Relaxed structures from a DFT study of an adlayer of atomic C on Si-terminated hexagonal MoSi2(10-11)

They can include metastable forms and reference structures, such as a clean host or a free molecule. Learned potentials proposed many of the starting structures, and made any amorphous part.

A slab (C10Mo18Si42), relaxed in rev-vdW-DF2 with the first 27 atoms held:
70
Lattice="10.3614 0 0 -1.1248 10.3002 0 0 0 20" pbc="T T F"
Si 4.466 0.665 6
Si 9.451 2.389 6.018
Si 7.545 4.098 6
Si 2.169 5.822 6.018
Si 0.262 7.532 6
Si 5.248 9.255 6.018
Si 1.502 1.751 6.596
Si 4.58 5.184 6.596
Si 7.659 8.617 6.596
Si 7.383 1.099 7.139
Mo 5.476 2.832 7.148
Si 0.1 4.532 7.139
Mo 8.555 6.265 7.148
Si 3.179 7.965 7.139
Mo 1.273 9.699 7.148
Mo 9.818 0.487 7.717
Mo 2.536 3.92 7.717
Mo 5.614 7.354 7.717
Si 3.408 1.566 8.296
Mo 8.417 3.292 8.287
Si 6.487 4.999 8.296
Mo 1.134 6.726 8.287
Si -0.796 8.433 8.296
Mo 4.213 10.159 8.287
Si 0.491 2.657 8.839
Si 3.57 6.09 8.839
Si 6.649 9.524 8.839
Si 7.57 7.21 9.337
Si 1.365 0.405 9.371
Si 6.376 2.091 9.381
Si 9.505 5.572 9.387
Si 2.109 8.945 9.414
Si 4.419 3.808 9.454
Si 4.498 8.263 9.97
Si 8.772 1.516 10.128
Si 1.586 4.903 10.079
Si 4.285 0.754 10.485
Mo 2.433 2.514 10.487
Si 7.307 4.123 10.499
Mo 8.486 9.442 10.525
Si 0.092 7.656 10.644
Mo 5.459 5.924 10.668
Mo 6.651 0.151 11.03
Mo 9.706 3.741 11.086
Mo 2.558 7.062 11.202
Si 6.562 8.133 11.531
Mo 1.072 9.891 11.633
Mo 5.401 2.852 11.656
Mo 8.377 6.399 11.653
Si 0.285 0.962 12.24
Si 3.465 9.343 12.328
C 3.161 3.26 12.521
C 7.058 1.671 12.686
Si 3.331 5.132 12.713
Si 4.572 7.316 12.744
Si 1.364 3.605 12.757
Si 6.508 4.788 12.833
Si -0.78 8.857 12.945
C 5.394 9.021 12.857
C 8.242 10.065 12.868
Si 8.499 2.794 12.991
C 8.548 4.633 13.01
Si 3.851 1.64 13.067
C -0.051 2.536 13.075
C 1.466 5.391 13.182
Si 7.633 0.07 13.438
C 5.008 5.701 13.372
C 9.158 7.196 13.38
C 2.27 10.252 13.355
Si -0.309 5.686 13.541

A slab (C10Mo18Si42), relaxed in rev-vdW-DF2 with the first 27 atoms held:
70
Lattice="10.3614 0 0 -1.1248 10.3002 0 0 0 20" pbc="T T F"
Si 4.466 0.665 6
Si 9.451 2.389 6.018
Si 7.545 4.098 6
Si 2.169 5.822 6.018
Si 0.262 7.532 6
Si 5.248 9.255 6.018
Si 1.502 1.751 6.596
Si 4.58 5.184 6.596
Si 7.659 8.617 6.596
Si 7.383 1.099 7.139
Mo 5.476 2.832 7.148
Si 0.1 4.532 7.139
Mo 8.555 6.265 7.148
Si 3.179 7.965 7.139
Mo 1.273 9.699 7.148
Mo 9.818 0.487 7.717
Mo 2.536 3.92 7.717
Mo 5.614 7.354 7.717
Si 3.408 1.566 8.296
Mo 8.417 3.292 8.287
Si 6.487 4.999 8.296
Mo 1.134 6.726 8.287
Si -0.796 8.433 8.296
Mo 4.213 10.159 8.287
Si 0.491 2.657 8.839
Si 3.57 6.09 8.839
Si 6.649 9.524 8.839
Si 6.391 2.053 9.41
Si 4.417 3.784 9.438
Si 7.478 7.23 9.426
Si 2.085 8.993 9.353
Si 1.314 0.406 9.451
Si 9.443 5.649 9.476
Si 1.43 4.941 10.028
Si 4.579 8.28 9.976
Si 8.826 1.463 10.141
Mo 8.55 9.386 10.437
Si 4.362 0.762 10.508
Si 7.337 4.072 10.506
Mo 5.404 5.865 10.538
Mo 2.411 2.571 10.627
Mo 2.49 7.191 10.979
Mo 6.714 0.098 11.094
Mo 9.765 3.739 11.221
Si 0.044 7.733 11.443
Mo 1.206 10.054 11.617
Mo 5.288 2.801 11.677
Mo 8.216 6.372 11.662
Si 2.795 4.899 12.101
Si 3.467 9.217 12.111
C 3.609 1.548 12.187
Si 7 8.422 12.317
Si 10.102 0.304 12.589
Si 4.349 7.031 12.582
Si 6.467 4.846 12.682
C 4.648 5.207 12.797
C 6.752 1.528 12.857
Si 8.147 2.696 12.885
C 9.817 2.075 12.967
C 1.091 4.604 13.012
C 5.141 8.866 12.957
Si 1.074 2.816 13.099
C 8.406 4.537 13.081
C -0.721 7.223 13.156
Si -0.409 5.484 13.479
C 0.28 10.049 13.521
C 7.8 9.544 13.697
Si 2.599 1.211 13.791
Si 6.061 10.28 13.799
Si -0.924 8.754 14.211

A slab (C11Mo18Si42), relaxed in rev-vdW-DF2 with the first 27 atoms held:
71
Lattice="10.3614 0 0 -1.1248 10.3002 0 0 0 20" pbc="T T F"
Si 4.466 0.665 6
Si 9.451 2.389 6.018
Si 7.545 4.098 6
Si 2.169 5.822 6.018
Si 0.262 7.532 6
Si 5.248 9.255 6.018
Si 1.502 1.751 6.596
Si 4.58 5.184 6.596
Si 7.659 8.617 6.596
Si 7.383 1.099 7.139
Mo 5.476 2.832 7.148
Si 0.1 4.532 7.139
Mo 8.555 6.265 7.148
Si 3.179 7.965 7.139
Mo 1.273 9.699 7.148
Mo 9.818 0.487 7.717
Mo 2.536 3.92 7.717
Mo 5.614 7.354 7.717
Si 3.408 1.566 8.296
Mo 8.417 3.292 8.287
Si 6.487 4.999 8.296
Mo 1.134 6.726 8.287
Si -0.796 8.433 8.296
Mo 4.213 10.159 8.287
Si 0.491 2.657 8.839
Si 3.57 6.09 8.839
Si 6.649 9.524 8.839
Si 7.556 7.25 9.324
Si 1.385 0.358 9.448
Si 6.36 2.113 9.363
Si 4.412 3.779 9.448
Si 9.465 5.616 9.373
Si 2.139 8.889 9.371
Si 4.518 8.274 9.998
Si 8.758 1.55 10.114
Si 1.531 4.832 10.076
Si 4.239 0.669 10.49
Mo 2.435 2.463 10.505
Si 7.287 4.139 10.52
Mo 5.423 5.939 10.647
Si -0.016 7.676 10.624
Mo 8.484 9.492 10.61
Mo 6.631 0.246 11.032
Mo 9.714 3.863 11.074
Mo 2.43 6.952 11.14
Mo 8.285 6.517 11.63
Si 6.491 8.211 11.574
Mo 5.389 2.849 11.669
Mo 1.262 9.659 11.676
Si 3.741 4.91 12.24
C 0.964 5.306 12.186
Si 0.368 0.99 12.42
C 3.167 3.024 12.638
C 7.053 1.732 12.702
Si 1.426 3.631 12.735
C 2.623 8.343 12.729
Si 3.601 10.001 12.686
C 8.269 10.06 12.819
Si 8.473 2.894 12.931
Si 6.411 4.872 12.86
C 5.364 9.107 12.926
C -0.078 2.647 12.98
C 8.386 4.744 12.982
Si 4.252 7.56 13.006
C 9.347 7.37 13.22
C 4.956 5.905 13.266
Si 7.701 0.139 13.416
Si -0.403 5.709 13.421
Si 3.2 1.246 13.493
Si -0.665 9.107 13.457
C 1.648 0.234 13.599

A slab (C11Mo18Si42), relaxed in rev-vdW-DF2 with the first 27 atoms held:
71
Lattice="10.3614 0 0 -1.1248 10.3002 0 0 0 20" pbc="T T F"
Si 4.466 0.665 6
Si 9.451 2.389 6.018
Si 7.545 4.098 6
Si 2.169 5.822 6.018
Si 0.262 7.532 6
Si 5.248 9.255 6.018
Si 1.502 1.751 6.596
Si 4.58 5.184 6.596
Si 7.659 8.617 6.596
Si 7.383 1.099 7.139
Mo 5.476 2.832 7.148
Si 0.1 4.532 7.139
Mo 8.555 6.265 7.148
Si 3.179 7.965 7.139
Mo 1.273 9.699 7.148
Mo 9.818 0.487 7.717
Mo 2.536 3.92 7.717
Mo 5.614 7.354 7.717
Si 3.408 1.566 8.296
Mo 8.417 3.292 8.287
Si 6.487 4.999 8.296
Mo 1.134 6.726 8.287
Si -0.796 8.433 8.296
Mo 4.213 10.159 8.287
Si 0.491 2.657 8.839
Si 3.57 6.09 8.839
Si 6.649 9.524 8.839
Si 7.545 7.275 9.342
Si 6.389 2.107 9.37
Si 4.432 3.784 9.423
Si 9.461 5.613 9.363
Si 2.143 8.905 9.405
Si 1.357 0.394 9.518
Si 1.53 4.829 10.031
Si 4.509 8.272 10.037
Si 8.823 1.562 10.154
Si 4.278 0.695 10.475
Mo 2.475 2.509 10.499
Si 7.294 4.146 10.512
Mo 5.43 5.939 10.583
Si -0.001 7.683 10.589
Mo 8.467 9.485 10.594
Mo 6.686 0.247 11.007
Mo 9.728 3.867 11.077
Mo 2.369 6.949 11.151
Mo 8.255 6.498 11.639
Mo 5.387 2.865 11.658
Si 6.397 8.166 11.666
Mo 1.244 9.72 11.791
Si 3.745 5.077 12.219
C 0.931 5.346 12.23
C 3.253 3.253 12.57
Si 3.685 9.893 12.56
C 7.057 1.719 12.667
Si 1.46 3.681 12.728
C 2.819 8.205 12.659
Si 6.375 4.861 12.844
Si 8.476 2.856 12.874
C 8.338 4.676 12.934
Si -0.839 8.755 12.862
Si 0.407 0.988 12.961
C -0.05 2.702 13.033
C 8.308 10.101 12.964
C 5.025 6.039 13.15
C 5.405 9.112 13.095
Si 3.566 1.5 13.344
Si 7.704 0.168 13.438
Si -0.49 5.614 13.443
C 9.073 7.178 13.43
C 2.024 0.546 13.512
Si 4.294 7.655 13.726

A slab (C11Mo18Si42), relaxed in rev-vdW-DF2 with the first 27 atoms held:
71
Lattice="10.3614 0 0 -1.1248 10.3002 0 0 0 20" pbc="T T F"
Si 4.466 0.665 6
Si 9.451 2.389 6.018
Si 7.545 4.098 6
Si 2.169 5.822 6.018
Si 0.262 7.532 6
Si 5.248 9.255 6.018
Si 1.502 1.751 6.596
Si 4.58 5.184 6.596
Si 7.659 8.617 6.596
Si 7.383 1.099 7.139
Mo 5.476 2.832 7.148
Si 0.1 4.532 7.139
Mo 8.555 6.265 7.148
Si 3.179 7.965 7.139
Mo 1.273 9.699 7.148
Mo 9.818 0.487 7.717
Mo 2.536 3.92 7.717
Mo 5.614 7.354 7.717
Si 3.408 1.566 8.296
Mo 8.417 3.292 8.287
Si 6.487 4.999 8.296
Mo 1.134 6.726 8.287
Si -0.796 8.433 8.296
Mo 4.213 10.159 8.287
Si 0.491 2.657 8.839
Si 3.57 6.09 8.839
Si 6.649 9.524 8.839
Si 7.539 7.263 9.338
Si 6.365 2.119 9.37
Si 4.418 3.785 9.444
Si 9.462 5.633 9.377
Si 2.144 8.891 9.373
Si 1.393 0.357 9.456
Si 4.522 8.28 10.044
Si 8.777 1.561 10.106
Si 1.523 4.834 10.06
Si 4.258 0.683 10.486
Mo 2.445 2.476 10.502
Si 7.297 4.156 10.519
Mo 5.432 5.943 10.595
Si -0.013 7.684 10.64
Mo 8.481 9.497 10.63
Mo 6.662 0.277 11.025
Mo 9.727 3.87 11.065
Mo 2.388 6.962 11.132
Mo 8.271 6.545 11.629
Mo 5.402 2.87 11.683
Si 6.432 8.214 11.684
Mo 1.276 9.684 11.662
Si 3.773 4.989 12.25
C 0.981 5.323 12.161
Si 0.416 1.022 12.423
C 3.208 3.051 12.618
Si 3.649 9.965 12.624
C 7.081 1.779 12.682
Si 1.466 3.66 12.732
C 2.796 8.265 12.658
C 8.301 10.107 12.815
Si 8.504 2.929 12.949
Si 6.405 4.912 12.853
C -0.045 2.678 12.981
C 8.401 4.774 12.968
C 5.406 9.151 13.085
C 5.004 6.037 13.17
C 9.362 7.399 13.21
Si 7.739 0.206 13.414
Si -0.386 5.738 13.396
Si 3.27 1.243 13.491
Si -0.646 9.133 13.459
C 1.699 0.239 13.584
Si 4.282 7.686 13.655

A slab (C11Mo18Si42), relaxed in rev-vdW-DF2 with the first 27 atoms held:
71
Lattice="10.3614 0 0 -1.1248 10.3002 0 0 0 20" pbc="T T F"
Si 4.466 0.665 6
Si 9.451 2.389 6.018
Si 7.545 4.098 6
Si 2.169 5.822 6.018
Si 0.262 7.532 6
Si 5.248 9.255 6.018
Si 1.502 1.751 6.596
Si 4.58 5.184 6.596
Si 7.659 8.617 6.596
Si 7.383 1.099 7.139
Mo 5.476 2.832 7.148
Si 0.1 4.532 7.139
Mo 8.555 6.265 7.148
Si 3.179 7.965 7.139
Mo 1.273 9.699 7.148
Mo 9.818 0.487 7.717
Mo 2.536 3.92 7.717
Mo 5.614 7.354 7.717
Si 3.408 1.566 8.296
Mo 8.417 3.292 8.287
Si 6.487 4.999 8.296
Mo 1.134 6.726 8.287
Si -0.796 8.433 8.296
Mo 4.213 10.159 8.287
Si 0.491 2.657 8.839
Si 3.57 6.09 8.839
Si 6.649 9.524 8.839
Si 7.545 7.275 9.342
Si 6.389 2.107 9.37
Si 4.432 3.784 9.424
Si 9.461 5.613 9.364
Si 2.143 8.904 9.405
Si 1.358 0.394 9.517
Si 1.53 4.829 10.03
Si 4.509 8.271 10.036
Si 8.823 1.562 10.154
Si 4.278 0.695 10.475
Mo 2.475 2.509 10.5
Si 7.293 4.146 10.512
Mo 5.43 5.939 10.583
Si -0.001 7.683 10.59
Mo 8.467 9.485 10.595
Mo 6.685 0.247 11.008
Mo 9.728 3.866 11.078
Mo 2.37 6.948 11.152
Mo 8.255 6.498 11.639
Mo 5.388 2.864 11.658
Si 6.397 8.165 11.665
Mo 1.243 9.722 11.791
Si 3.745 5.077 12.219
C 0.931 5.346 12.231
C 3.253 3.252 12.57
Si 3.684 9.892 12.561
C 7.057 1.719 12.667
Si 1.46 3.681 12.729
C 2.818 8.205 12.661
Si 6.375 4.861 12.843
Si 8.476 2.856 12.874
C 8.339 4.676 12.934
Si -0.84 8.755 12.862
Si 0.406 0.988 12.962
C -0.05 2.702 13.033
C 8.308 10.1 12.966
C 5.025 6.038 13.15
C 5.405 9.112 13.094
Si 3.566 1.501 13.346
Si 7.703 0.167 13.438
Si -0.49 5.615 13.443
C 9.072 7.178 13.431
C 2.024 0.547 13.51
Si 4.294 7.654 13.725

A slab (C12Mo18Si42), relaxed in rev-vdW-DF2 with the first 27 atoms held:
72
Lattice="10.3614 0 0 -1.1248 10.3002 0 0 0 20" pbc="T T F"
Si 4.466 0.665 6
Si 9.451 2.389 6.018
Si 7.545 4.098 6
Si 2.169 5.822 6.018
Si 0.262 7.532 6
Si 5.248 9.255 6.018
Si 1.502 1.751 6.596
Si 4.58 5.184 6.596
Si 7.659 8.617 6.596
Si 7.383 1.099 7.139
Mo 5.476 2.832 7.148
Si 0.1 4.532 7.139
Mo 8.555 6.265 7.148
Si 3.179 7.965 7.139
Mo 1.273 9.699 7.148
Mo 9.818 0.487 7.717
Mo 2.536 3.92 7.717
Mo 5.614 7.354 7.717
Si 3.408 1.566 8.296
Mo 8.417 3.292 8.287
Si 6.487 4.999 8.296
Mo 1.134 6.726 8.287
Si -0.796 8.433 8.296
Mo 4.213 10.159 8.287
Si 0.491 2.657 8.839
Si 3.57 6.09 8.839
Si 6.649 9.524 8.839
Si 7.567 7.252 9.308
Si 6.359 2.098 9.392
Si 9.459 5.629 9.367
Si 2.148 8.897 9.378
Si 1.389 0.354 9.454
Si 4.397 3.774 9.484
Si 4.534 8.25 9.984
Si 8.768 1.542 10.1
Si 1.507 4.848 10.066
Si 4.246 0.667 10.499
Mo 2.398 2.471 10.496
Si 7.252 4.134 10.53
Mo 5.431 5.924 10.649
Si 0.012 7.687 10.634
Mo 8.522 9.49 10.575
Mo 6.698 0.193 10.972
Mo 9.672 3.89 11.07
Mo 2.446 6.945 11.135
Si 6.53 8.183 11.549
Mo 8.299 6.523 11.619
Mo 1.331 9.632 11.717
Mo 5.324 2.695 11.921
Si 3.717 4.953 12.217
C 0.885 5.406 12.161
Si 0.347 1.051 12.367
C 7.18 1.686 12.59
C 3.044 3.181 12.572
Si 1.339 3.763 12.735
Si 3.748 9.939 12.701
C 2.643 8.36 12.769
C 8.294 10.078 12.751
Si 6.394 4.814 12.899
C 5.442 9.034 12.861
C -0.09 2.693 12.979
Si 8.479 2.918 12.961
C 8.36 4.764 12.982
Si 4.269 7.522 12.96
C 9.289 7.411 13.236
C 4.967 5.885 13.256
Si 7.738 0.097 13.393
Si 3.037 1.463 13.358
Si -0.634 9.147 13.385
C 4.797 1.253 13.463
Si -0.45 5.756 13.466
C 1.618 0.326 13.568

A slab (C12Mo18Si42), relaxed in rev-vdW-DF2 with the first 27 atoms held:
72
Lattice="10.3614 0 0 -1.1248 10.3002 0 0 0 20" pbc="T T F"
Si 4.466 0.665 6
Si 9.451 2.389 6.018
Si 7.545 4.098 6
Si 2.169 5.822 6.018
Si 0.262 7.532 6
Si 5.248 9.255 6.018
Si 1.502 1.751 6.596
Si 4.58 5.184 6.596
Si 7.659 8.617 6.596
Si 7.383 1.099 7.139
Mo 5.476 2.832 7.148
Si 0.1 4.532 7.139
Mo 8.555 6.265 7.148
Si 3.179 7.965 7.139
Mo 1.273 9.699 7.148
Mo 9.818 0.487 7.717
Mo 2.536 3.92 7.717
Mo 5.614 7.354 7.717
Si 3.408 1.566 8.296
Mo 8.417 3.292 8.287
Si 6.487 4.999 8.296
Mo 1.134 6.726 8.287
Si -0.796 8.433 8.296
Mo 4.213 10.159 8.287
Si 0.491 2.657 8.839
Si 3.57 6.09 8.839
Si 6.649 9.524 8.839
Si 6.35 2.122 9.401
Si 9.46 5.621 9.392
Si 7.549 7.223 9.354
Si 2.16 8.927 9.378
Si 1.396 0.358 9.45
Si 4.406 3.807 9.526
Si 1.503 4.877 10.043
Si 4.53 8.254 10
Si 8.753 1.508 10.069
Si 4.266 0.7 10.489
Mo 2.426 2.478 10.474
Si 7.232 4.141 10.557
Mo 8.527 9.472 10.571
Mo 5.431 5.944 10.676
Si 0.043 7.668 10.663
Mo 9.65 3.742 10.935
Mo 6.706 0.206 10.974
Mo 2.471 7.041 11.109
Si 6.571 8.186 11.576
Mo 8.359 6.479 11.69
Mo 1.335 9.686 11.706
Mo 5.34 2.733 11.899
Si 0.355 1.058 12.341
C 3.033 3.22 12.522
Si 1.254 3.818 12.491
C 7.208 1.731 12.575
Si 3.315 5.09 12.748
C 2.676 8.468 12.732
Si 3.781 10.024 12.706
C 8.308 10.085 12.741
C -0.079 2.692 12.949
Si 8.5 2.987 12.943
Si 6.393 4.929 12.893
Si 4.299 7.609 12.918
C 5.475 9.085 12.864
C 8.619 4.828 13.016
C 1.54 5.564 13.037
C 4.883 5.926 13.263
C 9.379 7.431 13.294
Si 7.767 0.152 13.398
Si 3.011 1.551 13.371
Si -0.623 9.184 13.42
C 4.777 1.33 13.46
C 1.635 0.348 13.557
Si -0.201 5.87 13.556

A slab (C12Mo18Si42), relaxed in rev-vdW-DF2 with the first 27 atoms held:
72
Lattice="10.3614 0 0 -1.1248 10.3002 0 0 0 20" pbc="T T F"
Si 4.466 0.665 6
Si 9.451 2.389 6.018
Si 7.545 4.098 6
Si 2.169 5.822 6.018
Si 0.262 7.532 6
Si 5.248 9.255 6.018
Si 1.502 1.751 6.596
Si 4.58 5.184 6.596
Si 7.659 8.617 6.596
Si 7.383 1.099 7.139
Mo 5.476 2.832 7.148
Si 0.1 4.532 7.139
Mo 8.555 6.265 7.148
Si 3.179 7.965 7.139
Mo 1.273 9.699 7.148
Mo 9.818 0.487 7.717
Mo 2.536 3.92 7.717
Mo 5.614 7.354 7.717
Si 3.408 1.566 8.296
Mo 8.417 3.292 8.287
Si 6.487 4.999 8.296
Mo 1.134 6.726 8.287
Si -0.796 8.433 8.296
Mo 4.213 10.159 8.287
Si 0.491 2.657 8.839
Si 3.57 6.09 8.839
Si 6.649 9.524 8.839
Si 6.343 2.163 9.411
Si 9.457 5.617 9.414
Si 7.541 7.222 9.36
Si 2.142 8.931 9.381
Si 1.384 0.364 9.454
Si 4.4 3.825 9.543
Si 8.729 1.477 10.027
Si 1.51 4.886 10.037
Si 4.512 8.266 10
Si 4.258 0.722 10.485
Mo 2.421 2.48 10.482
Si 7.262 4.188 10.618
Mo 8.509 9.471 10.557
Mo 5.417 5.97 10.703
Si 0.011 7.657 10.704
Mo 9.727 3.662 10.838
Mo 6.683 0.231 10.969
Mo 2.434 7.049 11.123
Si 6.549 8.2 11.581
Mo 8.314 6.489 11.707
Mo 1.335 9.714 11.707
Mo 5.311 2.787 11.883
Si 0.245 1.198 12.36
C 2.984 3.302 12.525
Si 1.187 3.861 12.509
C 7.176 1.785 12.551
C 2.659 8.503 12.716
Si 3.764 10.059 12.722
C 8.268 10.153 12.697
Si 8.385 3.151 12.843
Si 3.197 5.176 12.815
Si 4.295 7.632 12.87
C 5.457 9.133 12.859
C -0.208 2.828 12.984
Si 6.306 4.934 13.072
C 1.38 5.575 13.127
Si 2.978 1.629 13.349
C 4.799 5.96 13.342
C 9.302 7.484 13.294
Si -0.654 9.236 13.32
Si 7.739 0.219 13.389
C 8.232 4.941 13.352
C 1.575 0.449 13.468
C 4.735 1.37 13.453
Si -0.413 5.883 13.666

A slab (Mo18Si42), relaxed in rev-vdW-DF2 with the first 27 atoms held:
60
Lattice="10.3614 0 0 -1.1248 10.3002 0 0 0 20" pbc="T T F"
Si 4.466 0.665 6
Si 9.451 2.389 6.018
Si 7.545 4.098 6
Si 2.169 5.822 6.018
Si 0.262 7.532 6
Si 5.248 9.255 6.018
Si 1.502 1.751 6.596
Si 4.58 5.184 6.596
Si 7.659 8.617 6.596
Si 7.383 1.099 7.139
Mo 5.476 2.832 7.148
Si 0.1 4.532 7.139
Mo 8.555 6.265 7.148
Si 3.179 7.965 7.139
Mo 1.273 9.699 7.148
Mo 9.818 0.487 7.717
Mo 2.536 3.92 7.717
Mo 5.614 7.354 7.717
Si 3.408 1.566 8.296
Mo 8.417 3.292 8.287
Si 6.487 4.999 8.296
Mo 1.134 6.726 8.287
Si -0.796 8.433 8.296
Mo 4.213 10.159 8.287
Si 0.491 2.657 8.839
Si 3.57 6.09 8.839
Si 6.649 9.524 8.839
Si 1.391 0.373 9.373
Si 6.364 2.105 9.43
Si 4.47 3.806 9.373
Si 9.443 5.538 9.431
Si 7.549 7.24 9.373
Si 2.16 8.972 9.431
Si 8.768 1.481 10.085
Si 1.486 4.915 10.085
Si 4.564 8.348 10.085
Mo 2.342 2.558 10.477
Mo 5.421 5.992 10.477
Mo 8.5 9.425 10.477
Si 4.274 0.841 10.59
Si 7.353 4.274 10.59
Si 0.07 7.708 10.59
Mo 6.703 0.192 11.181
Mo 9.782 3.625 11.181
Mo 2.499 7.059 11.18
Mo 5.259 3.055 11.615
Mo 8.337 6.488 11.615
Mo 1.055 9.921 11.615
Si 0.318 1.281 11.831
Si 3.396 4.714 11.831
Si 6.475 8.148 11.831
Si 7.659 2.407 12.233
Si 0.376 5.841 12.231
Si 3.455 9.274 12.232
Si 8.776 0.021 12.826
Si 3.227 1.739 12.825
Si 1.494 3.454 12.827
Si 6.305 5.173 12.825
Si 4.572 6.887 12.827
Si 9.384 8.606 12.825
